Relaxed structures from a DFT study of an adlayer of atomic Ni on Al/Ni-terminated NiAl(110)

They can include metastable forms and reference structures, such as a clean host or a free molecule. Learned potentials proposed many of the starting structures, and made any amorphous part.

A slab (Al32Ni44), relaxed in rev-vdW-DF2 with the first 32 atoms held:
76
Lattice="9.9787 0 0 -3.3262 9.408 0 0 0 22.5" pbc="T T F"
Ni 0 0 6
Al 2.495 0 6
Ni 4.989 0 6
Al 7.484 0 6
Al -0.832 2.352 6
Ni 1.663 2.352 6
Al 4.158 2.352 6
Ni 6.652 2.352 6
Ni -1.663 4.704 6
Al 0.832 4.704 6
Ni 3.326 4.704 6
Al 5.821 4.704 6
Al -2.495 7.056 6
Ni 0 7.056 6
Al 2.495 7.056 6
Ni 4.989 7.056 6
Al 0.832 1.176 8.037
Ni 3.326 1.176 8.037
Al 5.821 1.176 8.037
Ni 8.316 1.176 8.037
Ni 0 3.528 8.037
Al 2.495 3.528 8.037
Ni 4.989 3.528 8.037
Al 7.484 3.528 8.037
Al -0.832 5.88 8.037
Ni 1.663 5.88 8.037
Al 4.158 5.88 8.037
Ni 6.653 5.88 8.037
Ni -1.663 8.232 8.037
Al 0.832 8.232 8.037
Ni 3.326 8.232 8.037
Al 5.821 8.232 8.037
Al -2.472 7.075 9.982
Ni 0.029 7.084 10.02
Al 2.518 7.075 9.982
Ni 5.019 7.083 10.02
Ni 0.01 0.035 10.06
Al 2.495 0.044 10.059
Ni 4.999 0.035 10.06
Al 7.485 0.044 10.059
Al 4.096 2.353 10.123
Al 9.085 2.353 10.123
Al 0.794 4.666 10.08
Ni 3.278 4.677 10.061
Al 5.783 4.666 10.08
Ni 8.268 4.677 10.061
Ni 1.6 2.349 10.16
Ni 6.589 2.349 10.16
Ni 1.766 5.931 11.899
Ni 6.755 5.931 11.899
Ni -1.659 8.219 11.927
Ni 3.33 8.219 11.927
Al -0.747 5.921 11.999
Al 4.242 5.921 11.999
Ni 3.162 1.212 12.14
Ni 8.151 1.212 12.14
Ni -0.186 3.529 12.137
Ni 4.803 3.529 12.138
Al 0.825 8.236 12.052
Al 5.815 8.236 12.052
Al 0.669 1.22 12.277
Al 5.659 1.22 12.277
Al 2.319 3.522 12.347
Al 7.308 3.522 12.347
Ni -1.73 5.115 13.878
Ni 0.776 5.108 13.856
Ni 3.259 5.115 13.878
Ni 5.765 5.108 13.856
Ni 4.324 0.027 13.998
Ni 9.313 0.027 13.998
Ni -0.342 7.263 13.958
Ni 2.147 7.268 13.953
Ni 4.647 7.263 13.958
Ni 7.136 7.269 13.953
Ni -1.496 9.371 13.973
Ni 3.493 9.371 13.973

A slab (Al32Ni44, net moment 1.7 μB), relaxed in rev-vdW-DF2 with the first 32 atoms held:
76
Lattice="9.9787 0 0 -3.3262 9.408 0 0 0 22.5" pbc="T T F"
Ni 0 0 6
Al 2.495 0 6
Ni 4.989 0 6
Al 7.484 0 6
Al -0.832 2.352 6
Ni 1.663 2.352 6
Al 4.158 2.352 6
Ni 6.652 2.352 6
Ni -1.663 4.704 6
Al 0.832 4.704 6
Ni 3.326 4.704 6
Al 5.821 4.704 6
Al -2.495 7.056 6
Ni 0 7.056 6
Al 2.495 7.056 6
Ni 4.989 7.056 6
Al 0.832 1.176 8.037
Ni 3.326 1.176 8.037
Al 5.821 1.176 8.037
Ni 8.316 1.176 8.037
Ni 0 3.528 8.037
Al 2.495 3.528 8.037
Ni 4.989 3.528 8.037
Al 7.484 3.528 8.037
Al -0.832 5.88 8.037
Ni 1.663 5.88 8.037
Al 4.158 5.88 8.037
Ni 6.653 5.88 8.037
Ni -1.663 8.232 8.037
Al 0.832 8.232 8.037
Ni 3.326 8.232 8.037
Al 5.821 8.232 8.037
Al 2.487 0.008 10.047
Ni 1.643 2.366 10.044
Al 4.147 2.356 10.048
Ni -1.636 4.685 10.023
Al 5.831 4.738 10.04
Al 7.456 7.035 10.04
Ni 4.965 0.017 10.108
Al 7.467 0.02 10.085
Ni 6.628 2.347 10.072
Al 9.111 2.3 10.054
Ni 3.354 4.741 10.07
Al 0.869 4.756 10.054
Ni -0.003 7.081 10.072
Al 2.47 7.066 10.085
Ni 4.965 7.073 10.117
Ni 6.627 9.369 10.07
Ni 0.037 3.502 11.892
Ni 5.026 3.566 11.94
Ni -1.687 8.185 11.94
Ni 3.293 1.2 12.025
Al 7.514 3.576 12.04
Al -0.867 5.835 12.04
Ni 3.261 8.278 11.988
Al 0.813 1.158 12.053
Al 2.506 3.552 12.053
Ni 6.58 5.931 12.064
Ni 8.184 1.159 12.17
Ni 1.635 6.009 12.17
Al 5.736 1.188 12.285
Al 4.096 5.951 12.257
Al 0.792 8.308 12.285
Al 5.734 8.267 12.256
Ni 2.226 0.007 13.908
Ni 1.522 2.452 13.922
Ni 4.061 2.603 13.908
Ni 6.568 2.712 13.921
Ni 9.017 2.715 13.928
Ni 0.446 4.705 13.928
Ni -0.367 7.016 13.921
Ni 9.816 0.41 13.982
Ni 2.885 4.721 13.982
Ni 5.405 4.804 13.97
Ni 7.936 4.972 13.982
Ni 7.251 7.415 13.97

A slab (Al32Ni44), relaxed in rev-vdW-DF2 with the first 32 atoms held:
76
Lattice="9.9787 0 0 -3.3262 9.408 0 0 0 22.5" pbc="T T F"
Ni 0 0 6
Al 2.495 0 6
Ni 4.989 0 6
Al 7.484 0 6
Al -0.832 2.352 6
Ni 1.663 2.352 6
Al 4.158 2.352 6
Ni 6.652 2.352 6
Ni -1.663 4.704 6
Al 0.832 4.704 6
Ni 3.326 4.704 6
Al 5.821 4.704 6
Al -2.495 7.056 6
Ni 0 7.056 6
Al 2.495 7.056 6
Ni 4.989 7.056 6
Al 0.832 1.176 8.037
Ni 3.326 1.176 8.037
Al 5.821 1.176 8.037
Ni 8.316 1.176 8.037
Ni 0 3.528 8.037
Al 2.495 3.528 8.037
Ni 4.989 3.528 8.037
Al 7.484 3.528 8.037
Al -0.832 5.88 8.037
Ni 1.663 5.88 8.037
Al 4.158 5.88 8.037
Ni 6.653 5.88 8.037
Ni -1.663 8.232 8.037
Al 0.832 8.232 8.037
Ni 3.326 8.232 8.037
Al 5.821 8.232 8.037
Ni 5.022 0.008 10.046
Al 5.801 4.718 9.986
Ni 0.004 7.023 10.046
Al 2.506 7.048 10.005
Al 7.53 0.034 10.059
Al -0.81 2.336 10.098
Ni 1.682 2.333 10.121
Al 4.148 2.329 10.082
Ni 6.664 2.376 10.057
Al 0.815 4.649 10.059
Ni 3.288 4.654 10.073
Ni 8.297 4.685 10.057
Al -2.476 7.073 10.081
Ni 5.024 7.109 10.072
Ni -3.302 9.397 10.121
Al -0.811 9.393 10.09
Ni 5.014 3.622 11.934
Ni 6.573 5.826 11.935
Ni 1.641 5.881 11.918
Ni 3.318 8.253 11.918
Al 4.105 5.918 12.035
Ni 3.352 1.105 12.117
Ni 8.418 1.125 12.113
Al 5.859 1.218 12.07
Ni 0.082 3.448 12.113
Al -0.857 5.829 12.071
Ni -1.587 8.231 12.117
Al 0.867 8.207 12.096
Al 0.89 1.135 12.232
Al 7.547 3.483 12.155
Al 2.543 3.433 12.315
Al 5.927 8.218 12.316
Ni 4.588 2.409 13.9
Ni 1.249 4.789 13.946
Ni 7.575 6.631 13.9
Ni 0.096 6.903 13.897
Ni 2.644 6.95 13.913
Ni 4.217 8.985 13.947
Ni 1.84 9.37 13.897
Ni 6.974 2.013 13.978
Ni 6.196 4.439 13.977
Ni -1.237 4.512 13.979
Ni 3.711 4.676 13.988
Ni 5.144 6.702 13.989

A slab (Al32Ni44), relaxed in rev-vdW-DF2 with the first 32 atoms held:
76
Lattice="9.9787 0 0 -3.3262 9.408 0 0 0 22.5" pbc="T T F"
Ni 0 0 6
Al 2.495 0 6
Ni 4.989 0 6
Al 7.484 0 6
Al -0.832 2.352 6
Ni 1.663 2.352 6
Al 4.158 2.352 6
Ni 6.652 2.352 6
Ni -1.663 4.704 6
Al 0.832 4.704 6
Ni 3.326 4.704 6
Al 5.821 4.704 6
Al -2.495 7.056 6
Ni 0 7.056 6
Al 2.495 7.056 6
Ni 4.989 7.056 6
Al 0.832 1.176 8.037
Ni 3.326 1.176 8.037
Al 5.821 1.176 8.037
Ni 8.316 1.176 8.037
Ni 0 3.528 8.037
Al 2.495 3.528 8.037
Ni 4.989 3.528 8.037
Al 7.484 3.528 8.037
Al -0.832 5.88 8.037
Ni 1.663 5.88 8.037
Al 4.158 5.88 8.037
Ni 6.653 5.88 8.037
Ni -1.663 8.232 8.037
Al 0.832 8.232 8.037
Ni 3.326 8.232 8.037
Al 5.821 8.232 8.037
Ni 1.633 2.343 10.047
Al 0.822 4.711 10.004
Ni 3.324 4.735 10.047
Al -2.473 7.041 9.986
Al 2.507 0.022 10.081
Ni 4.974 0.018 10.121
Al 7.465 0.014 10.097
Al 9.103 2.317 10.059
Al 4.139 2.365 10.091
Ni 6.631 2.361 10.121
Ni 8.283 4.649 10.072
Al 5.804 4.685 10.081
Ni 0.041 7.106 10.072
Al 2.513 7.109 10.059
Ni 5.009 7.072 10.056
Ni 6.644 9.384 10.056
Ni 0.014 3.504 11.916
Ni 1.69 5.875 11.916
Ni 6.739 5.929 11.933
Ni -1.68 8.134 11.933
Al -0.772 5.838 12.035
Al 0.796 1.131 12.073
Ni 3.305 1.242 12.117
Ni 8.218 1.22 12.11
Al 2.465 3.549 12.097
Ni 4.921 3.526 12.118
Al 4.188 5.929 12.073
Ni 3.252 8.309 12.11
Al 5.768 1.214 12.231
Al 5.767 8.27 12.15
Al 7.385 3.536 12.315
Al 0.791 8.323 12.315
Ni 1.501 2.382 13.9
Ni -0.881 2.76 13.943
Ni 0.695 4.801 13.911
Ni 3.244 4.848 13.9
Ni 5.74 5.123 13.901
Ni 2.093 6.966 13.943
Ni -1.253 9.344 13.9
Ni 9.661 0.322 13.978
Ni 8.173 5.046 13.988
Ni -0.37 7.076 13.988
Ni 4.58 7.248 13.978
Ni 7.124 7.311 13.974

A slab (Al32Ni46), relaxed in rev-vdW-DF2 with the first 32 atoms held:
78
Lattice="9.9787 0 0 -3.3262 9.408 0 0 0 22.5" pbc="T T F"
Ni 0 0 6
Al 2.495 0 6
Ni 4.989 0 6
Al 7.484 0 6
Al -0.832 2.352 6
Ni 1.663 2.352 6
Al 4.158 2.352 6
Ni 6.652 2.352 6
Ni -1.663 4.704 6
Al 0.832 4.704 6
Ni 3.326 4.704 6
Al 5.821 4.704 6
Al -2.495 7.056 6
Ni 0 7.056 6
Al 2.495 7.056 6
Ni 4.989 7.056 6
Al 0.832 1.176 8.037
Ni 3.326 1.176 8.037
Al 5.821 1.176 8.037
Ni 8.316 1.176 8.037
Ni 0 3.528 8.037
Al 2.495 3.528 8.037
Ni 4.989 3.528 8.037
Al 7.484 3.528 8.037
Al -0.832 5.88 8.037
Ni 1.663 5.88 8.037
Al 4.158 5.88 8.037
Ni 6.653 5.88 8.037
Ni -1.663 8.232 8.037
Al 0.832 8.232 8.037
Ni 3.326 8.232 8.037
Al 5.821 8.232 8.037
Ni 9.953 0.003 10.02
Al -2.486 7.059 10.019
Al -0.848 9.384 10.016
Al 4.137 9.392 9.995
Al -0.792 2.391 10.074
Ni 1.698 2.368 10.087
Al 4.179 2.359 10.088
Ni 6.682 2.371 10.069
Ni -1.626 4.723 10.085
Al 0.88 4.689 10.116
Al 5.845 4.697 10.086
Ni 0.008 7.026 10.063
Al 2.502 7.012 10.068
Ni 4.979 7.02 10.079
Ni 1.641 9.38 10.053
Ni 3.37 4.69 10.168
Ni 8.231 1.149 11.914
Ni 3.329 8.253 11.948
Al 0.761 1.111 12.033
Ni 3.246 1.094 11.961
Ni 6.741 5.947 11.982
Ni -1.66 8.192 11.983
Al 5.77 1.149 12.077
Ni 5.094 3.512 12.12
Al 7.588 3.535 12.138
Ni 1.805 5.825 12.124
Al 0.854 8.2 12.098
Al 5.815 8.249 12.059
Ni 0.189 3.509 12.172
Al -0.71 5.846 12.176
Al 4.275 5.818 12.313
Al 2.633 3.496 12.35
Ni 1.736 1.897 13.926
Ni 4.223 2 13.914
Ni 9.232 1.964 13.912
Ni 6.758 2.199 13.926
Ni -1.258 4.395 14.01
Ni 6.318 4.713 13.962
Ni -2.015 6.814 14.003
Ni 0.516 6.903 14.003
Ni 5.507 7.021 14.013
Ni 3.029 7.095 13.977
Ni -3.015 9.13 13.984
Ni -0.536 9.122 13.98
Ni 1.955 9.225 13.979
Ni 4.448 9.263 13.955

A slab (Al32Ni46), relaxed in rev-vdW-DF2 with the first 32 atoms held:
78
Lattice="9.9787 0 0 -3.3262 9.408 0 0 0 22.5" pbc="T T F"
Ni 0 0 6
Al 2.495 0 6
Ni 4.989 0 6
Al 7.484 0 6
Al -0.832 2.352 6
Ni 1.663 2.352 6
Al 4.158 2.352 6
Ni 6.652 2.352 6
Ni -1.663 4.704 6
Al 0.832 4.704 6
Ni 3.326 4.704 6
Al 5.821 4.704 6
Al -2.495 7.056 6
Ni 0 7.056 6
Al 2.495 7.056 6
Ni 4.989 7.056 6
Al 0.832 1.176 8.037
Ni 3.326 1.176 8.037
Al 5.821 1.176 8.037
Ni 8.316 1.176 8.037
Ni 0 3.528 8.037
Al 2.495 3.528 8.037
Ni 4.989 3.528 8.037
Al 7.484 3.528 8.037
Al -0.832 5.88 8.037
Ni 1.663 5.88 8.037
Al 4.158 5.88 8.037
Ni 6.653 5.88 8.037
Ni -1.663 8.232 8.037
Al 0.832 8.232 8.037
Ni 3.326 8.232 8.037
Al 5.821 8.232 8.037
Ni 4.976 0.027 10.021
Al 4.162 2.38 9.995
Al 2.508 7.082 10.016
Al 4.154 9.402 10.018
Al -0.821 2.333 10.087
Ni 1.651 2.322 10.069
Ni 6.681 2.377 10.081
Al 0.828 4.686 10.089
Ni 3.342 4.737 10.054
Al 5.861 4.715 10.067
Al -2.469 7.017 10.117
Ni -0.008 7.021 10.087
Ni 5.017 7.063 10.063
Al -0.859 9.361 10.073
Ni 6.644 9.367 10.087
Ni -1.641 4.668 10.168
Ni 3.315 1.27 11.913
Ni 4.964 3.527 11.948
Ni 8.272 1.075 11.984
Ni 1.705 5.989 11.963
Ni 3.357 8.249 11.982
Al 0.862 8.327 12.033
Al 0.851 1.082 12.139
Al 5.793 1.184 12.06
Ni 0.044 3.442 12.12
Al 2.498 3.591 12.079
Ni 6.742 5.769 12.124
Al 4.185 5.878 12.096
Ni -1.591 8.066 12.171
Al 5.886 8.133 12.178
Al 7.576 3.444 12.314
Al -0.765 5.766 12.347
Ni 2.879 0.061 13.913
Ni 1.831 2.313 13.927
Ni 1.176 4.769 13.915
Ni 0.437 7.147 13.923
Ni 6.85 1.88 14.013
Ni 9.296 1.886 13.962
Ni 4.381 2.137 13.955
Ni 5.957 4.188 13.979
Ni 3.591 4.506 13.98
Ni 5.291 6.622 14.005
Ni 2.849 6.882 13.981
Ni 4.533 9.036 14.006
Ni -2.91 9.136 14.01
Ni 2.017 9.216 13.983

A slab (Al32Ni46), relaxed in rev-vdW-DF2 with the first 32 atoms held:
78
Lattice="9.9787 0 0 -3.3262 9.408 0 0 0 22.5" pbc="T T F"
Ni 0 0 6
Al 2.495 0 6
Ni 4.989 0 6
Al 7.484 0 6
Al -0.832 2.352 6
Ni 1.663 2.352 6
Al 4.158 2.352 6
Ni 6.652 2.352 6
Ni -1.663 4.704 6
Al 0.832 4.704 6
Ni 3.326 4.704 6
Al 5.821 4.704 6
Al -2.495 7.056 6
Ni 0 7.056 6
Al 2.495 7.056 6
Ni 4.989 7.056 6
Al 0.832 1.176 8.037
Ni 3.326 1.176 8.037
Al 5.821 1.176 8.037
Ni 8.316 1.176 8.037
Ni 0 3.528 8.037
Al 2.495 3.528 8.037
Ni 4.989 3.528 8.037
Al 7.484 3.528 8.037
Al -0.832 5.88 8.037
Ni 1.663 5.88 8.037
Al 4.158 5.88 8.037
Ni 6.653 5.88 8.037
Ni -1.663 8.232 8.037
Al 0.832 8.232 8.037
Ni 3.326 8.232 8.037
Al 5.821 8.232 8.037
Al 4.149 2.349 10.014
Al 9.139 2.349 10.014
Al -2.476 7.033 10.049
Al 2.513 7.033 10.049
Al -0.838 9.397 10.009
Ni 1.652 9.379 10.034
Al 4.151 9.397 10.009
Ni 6.642 9.379 10.034
Ni 1.668 2.377 10.07
Ni 6.657 2.377 10.07
Al 0.885 4.714 10.123
Al 5.875 4.715 10.123
Ni 0.012 7.024 10.095
Ni 5.001 7.024 10.095
Ni -1.614 4.716 10.168
Ni 3.376 4.716 10.168
Ni 3.258 1.179 11.938
Ni 8.248 1.179 11.938
Al 0.787 1.134 12.049
Al 5.776 1.135 12.048
Ni -0.038 3.422 11.978
Ni 4.951 3.422 11.978
Ni -1.635 8.241 11.956
Ni 3.354 8.241 11.956
Ni 1.881 5.937 12.13
Ni 6.87 5.937 12.13
Al 0.856 8.252 12.091
Al 5.845 8.252 12.09
Al 2.536 3.549 12.297
Al 7.525 3.549 12.296
Al -0.649 5.81 12.313
Al 4.341 5.81 12.313
Ni 4.271 2.021 13.934
Ni 9.261 2.02 13.934
Ni 0.903 4.453 13.869
Ni 5.893 4.453 13.868
Ni 1.762 2.021 13.955
Ni 6.751 2.022 13.954
Ni 0.665 6.969 14.035
Ni 5.654 6.97 14.034
Ni -1.822 7.089 14.027
Ni 3.167 7.09 14.027
Ni -2.966 9.216 13.993
Ni -0.465 9.216 13.969
Ni 2.023 9.218 13.993
Ni 4.525 9.216 13.969

A slab (Al32Ni46, net moment 3.1 μB), relaxed in rev-vdW-DF2 with the first 32 atoms held:
78
Lattice="9.9787 0 0 -3.3262 9.408 0 0 0 22.5" pbc="T T F"
Ni 0 0 6
Al 2.495 0 6
Ni 4.989 0 6
Al 7.484 0 6
Al -0.832 2.352 6
Ni 1.663 2.352 6
Al 4.158 2.352 6
Ni 6.652 2.352 6
Ni -1.663 4.704 6
Al 0.832 4.704 6
Ni 3.326 4.704 6
Al 5.821 4.704 6
Al -2.495 7.056 6
Ni 0 7.056 6
Al 2.495 7.056 6
Ni 4.989 7.056 6
Al 0.832 1.176 8.037
Ni 3.326 1.176 8.037
Al 5.821 1.176 8.037
Ni 8.316 1.176 8.037
Ni 0 3.528 8.037
Al 2.495 3.528 8.037
Ni 4.989 3.528 8.037
Al 7.484 3.528 8.037
Al -0.832 5.88 8.037
Ni 1.663 5.88 8.037
Al 4.158 5.88 8.037
Ni 6.653 5.88 8.037
Ni -1.663 8.232 8.037
Al 0.832 8.232 8.037
Ni 3.326 8.232 8.037
Al 5.821 8.232 8.037
Ni 1.655 2.348 10.036
Al 4.168 2.343 10.028
Al 9.13 2.35 10.004
Al -2.483 7.04 10.035
Al 2.503 7.041 10.041
Ni -3.322 9.403 10.038
Al -0.816 9.398 10.022
Ni 5.014 0.004 10.075
Ni 6.649 2.35 10.138
Ni -1.646 4.709 10.145
Al 0.856 4.717 10.078
Ni 3.372 4.716 10.098
Al 5.86 4.69 10.13
Ni 0 7.027 10.08
Ni 4.996 7.023 10.091
Al 4.158 9.401 10.053
Ni -0.074 3.461 11.948
Ni 3.334 1.165 11.962
Ni 8.331 1.233 11.977
Ni 4.949 3.376 12.048
Ni -1.647 8.227 11.955
Ni 3.326 8.177 11.991
Al 0.86 1.147 12.085
Al 2.44 3.494 12.052
Ni 1.816 5.903 12.078
Ni 6.834 5.953 12.092
Al 0.838 8.226 12.073
Al 5.832 8.276 12.063
Al 4.316 5.814 12.235
Al 5.913 1.136 12.278
Al 7.473 3.533 12.347
Al -0.703 5.802 12.295
Ni -0.498 2.119 13.922
Ni 0.979 4.447 13.89
Ni 5.835 4.64 13.88
Ni 4.434 9.193 13.914
Ni 4.33 1.935 14.007
Ni 1.935 2.134 13.972
Ni 3.436 4.297 13.972
Ni 0.575 6.917 14.026
Ni 3.098 6.857 14.045
Ni 5.591 7.039 14.019
Ni -1.906 7.065 14.023
Ni 1.954 9.027 14.004
Ni -3.019 9.215 13.976
Ni -0.504 9.185 13.963

A slab (Al32Ni48), relaxed in rev-vdW-DF2 with the first 32 atoms held:
80
Lattice="9.9787 0 0 -3.3262 9.408 0 0 0 22.5" pbc="T T F"
Ni 0 0 6
Al 2.495 0 6
Ni 4.989 0 6
Al 7.484 0 6
Al -0.832 2.352 6
Ni 1.663 2.352 6
Al 4.158 2.352 6
Ni 6.652 2.352 6
Ni -1.663 4.704 6
Al 0.832 4.704 6
Ni 3.326 4.704 6
Al 5.821 4.704 6
Al -2.495 7.056 6
Ni 0 7.056 6
Al 2.495 7.056 6
Ni 4.989 7.056 6
Al 0.832 1.176 8.037
Ni 3.326 1.176 8.037
Al 5.821 1.176 8.037
Ni 8.316 1.176 8.037
Ni 0 3.528 8.037
Al 2.495 3.528 8.037
Ni 4.989 3.528 8.037
Al 7.484 3.528 8.037
Al -0.832 5.88 8.037
Ni 1.663 5.88 8.037
Al 4.158 5.88 8.037
Ni 6.653 5.88 8.037
Ni -1.663 8.232 8.037
Al 0.832 8.232 8.037
Ni 3.326 8.232 8.037
Al 5.821 8.232 8.037
Al 2.483 0.01 10.039
Al 7.472 0.01 10.039
Al -2.476 7.074 10.022
Al 2.513 7.074 10.022
Ni 4.98 0.02 10.063
Ni 9.969 0.02 10.063
Ni 1.638 2.365 10.095
Al 4.131 2.371 10.069
Ni 6.627 2.365 10.095
Al 9.12 2.371 10.07
Al 0.792 4.692 10.096
Ni 3.284 4.688 10.104
Al 5.781 4.692 10.096
Ni 8.273 4.688 10.104
Ni 0.023 7.067 10.054
Ni 5.013 7.067 10.054
Ni 3.267 1.181 11.994
Ni 8.257 1.181 11.993
Ni 1.738 5.958 11.97
Ni 6.727 5.958 11.97
Ni -1.668 8.248 12
Ni 3.322 8.248 12
Al 0.766 1.179 12.124
Al 5.755 1.178 12.124
Ni -0.207 3.52 12.141
Ni 4.782 3.52 12.141
Al -0.773 5.925 12.092
Al 4.216 5.925 12.092
Al 0.819 8.263 12.119
Al 5.808 8.262 12.119
Al 2.296 3.561 12.246
Al 7.286 3.561 12.246
Ni 0.748 5.02 13.939
Ni 5.737 5.02 13.939
Ni 2.093 0.226 13.997
Ni 4.583 0.219 14.02
Ni 7.083 0.226 13.997
Ni 9.573 0.219 14.02
Ni 8.469 2.424 14.05
Ni -1.762 4.98 13.967
Ni 3.228 4.98 13.967
Ni -0.296 7.305 14.003
Ni 2.211 7.285 13.992
Ni 4.693 7.305 14.003
Ni 7.201 7.285 13.992
Ni 3.48 2.424 14.05
Ni 0.996 2.485 14.073
Ni 5.985 2.485 14.073

A slab (Al32Ni48), relaxed in rev-vdW-DF2 with the first 32 atoms held:
80
Lattice="9.9787 0 0 -3.3262 9.408 0 0 0 22.5" pbc="T T F"
Ni 0 0 6
Al 2.495 0 6
Ni 4.989 0 6
Al 7.484 0 6
Al -0.832 2.352 6
Ni 1.663 2.352 6
Al 4.158 2.352 6
Ni 6.652 2.352 6
Ni -1.663 4.704 6
Al 0.832 4.704 6
Ni 3.326 4.704 6
Al 5.821 4.704 6
Al -2.495 7.056 6
Ni 0 7.056 6
Al 2.495 7.056 6
Ni 4.989 7.056 6
Al 0.832 1.176 8.037
Ni 3.326 1.176 8.037
Al 5.821 1.176 8.037
Ni 8.316 1.176 8.037
Ni 0 3.528 8.037
Al 2.495 3.528 8.037
Ni 4.989 3.528 8.037
Al 7.484 3.528 8.037
Al -0.832 5.88 8.037
Ni 1.663 5.88 8.037
Al 4.158 5.88 8.037
Ni 6.653 5.88 8.037
Ni -1.663 8.232 8.037
Al 0.832 8.232 8.037
Ni 3.326 8.232 8.037
Al 5.821 8.232 8.037
Al -2.484 7.048 10.039
Al 2.505 7.048 10.04
Al -0.852 9.391 10.024
Al 4.137 9.391 10.024
Al -0.796 2.364 10.093
Ni 1.702 2.369 10.101
Al 4.194 2.364 10.093
Ni 6.691 2.369 10.102
Ni -1.641 4.692 10.094
Al 0.855 4.687 10.068
Ni 3.348 4.692 10.094
Al 5.845 4.687 10.068
Ni 0.008 7.039 10.063
Ni 4.997 7.039 10.063
Ni 1.637 9.397 10.055
Ni 6.627 9.397 10.055
Ni 3.252 1.103 11.97
Ni 8.241 1.103 11.97
Ni 1.715 5.878 11.992
Ni 6.704 5.878 11.992
Ni -1.661 8.218 12.003
Ni 3.328 8.218 12.003
Al 0.773 1.134 12.092
Al 5.762 1.134 12.092
Ni 0.19 3.537 12.133
Ni 5.179 3.537 12.133
Al -0.773 5.878 12.124
Al 4.216 5.878 12.123
Al 0.841 8.204 12.121
Al 5.83 8.204 12.121
Al 2.676 3.499 12.239
Al 7.666 3.498 12.239
Ni 4.243 2.042 13.941
Ni 9.233 2.041 13.941
Ni 1.764 2.083 13.967
Ni 6.753 2.083 13.967
Ni 1.475 4.631 14.043
Ni 6.464 4.63 14.043
Ni -2.115 6.831 13.995
Ni 0.385 6.84 14.019
Ni 2.874 6.831 13.995
Ni 5.375 6.84 14.019
Ni -3.035 9.165 14.002
Ni -0.553 9.188 13.992
Ni 1.955 9.165 14.002
Ni 4.437 9.188 13.992
Ni -1.029 4.568 14.068
Ni 3.961 4.568 14.068

A slab (Al32Ni48), relaxed in rev-vdW-DF2 with the first 32 atoms held:
80
Lattice="9.9787 0 0 -3.3262 9.408 0 0 0 22.5" pbc="T T F"
Ni 0 0 6
Al 2.495 0 6
Ni 4.989 0 6
Al 7.484 0 6
Al -0.832 2.352 6
Ni 1.663 2.352 6
Al 4.158 2.352 6
Ni 6.652 2.352 6
Ni -1.663 4.704 6
Al 0.832 4.704 6
Ni 3.326 4.704 6
Al 5.821 4.704 6
Al -2.495 7.056 6
Ni 0 7.056 6
Al 2.495 7.056 6
Ni 4.989 7.056 6
Al 0.832 1.176 8.037
Ni 3.326 1.176 8.037
Al 5.821 1.176 8.037
Ni 8.316 1.176 8.037
Ni 0 3.528 8.037
Al 2.495 3.528 8.037
Ni 4.989 3.528 8.037
Al 7.484 3.528 8.037
Al -0.832 5.88 8.037
Ni 1.663 5.88 8.037
Al 4.158 5.88 8.037
Ni 6.653 5.88 8.037
Ni -1.663 8.232 8.037
Al 0.832 8.232 8.037
Ni 3.326 8.232 8.037
Al 5.821 8.232 8.037
Al 2.513 0.018 10.022
Al 7.502 0.018 10.022
Al 4.145 2.361 10.039
Al 9.134 2.361 10.039
Ni 0.023 0.011 10.054
Ni 5.012 0.011 10.054
Ni 1.653 2.372 10.063
Ni 6.642 2.372 10.063
Al 0.804 4.723 10.069
Ni 3.301 4.718 10.095
Al 5.793 4.723 10.069
Ni 8.29 4.718 10.095
Ni -0.042 7.04 10.103
Al 2.455 7.044 10.096
Ni 4.947 7.04 10.103
Al 7.444 7.044 10.096
Ni 3.32 1.192 12.001
Ni 8.309 1.192 12.001
Ni -0.06 3.533 11.993
Ni 4.93 3.533 11.993
Ni -1.59 8.31 11.969
Ni 3.399 8.31 11.969
Al 0.817 1.207 12.119
Al 5.807 1.206 12.119
Al 2.429 3.531 12.123
Al 7.418 3.531 12.123
Ni 1.458 5.872 12.14
Ni 6.447 5.872 12.139
Al 0.888 8.277 12.091
Al 5.878 8.277 12.091
Al -1.028 5.914 12.244
Al 3.961 5.914 12.244
Ni -2.578 7.373 13.939
Ni 2.412 7.373 13.939
Ni 2.21 0.227 13.992
Ni 4.691 0.248 14.001
Ni 7.199 0.227 13.992
Ni 9.68 0.247 14.001
Ni 1.26 2.571 14.018
Ni 3.758 2.578 13.997
Ni 6.249 2.571 14.018
Ni 8.748 2.578 13.997
Ni 0.156 4.776 14.049
Ni 5.146 4.776 14.049
Ni -0.097 7.331 13.967
Ni 4.892 7.331 13.966
Ni 2.662 4.838 14.07
Ni 7.651 4.838 14.07
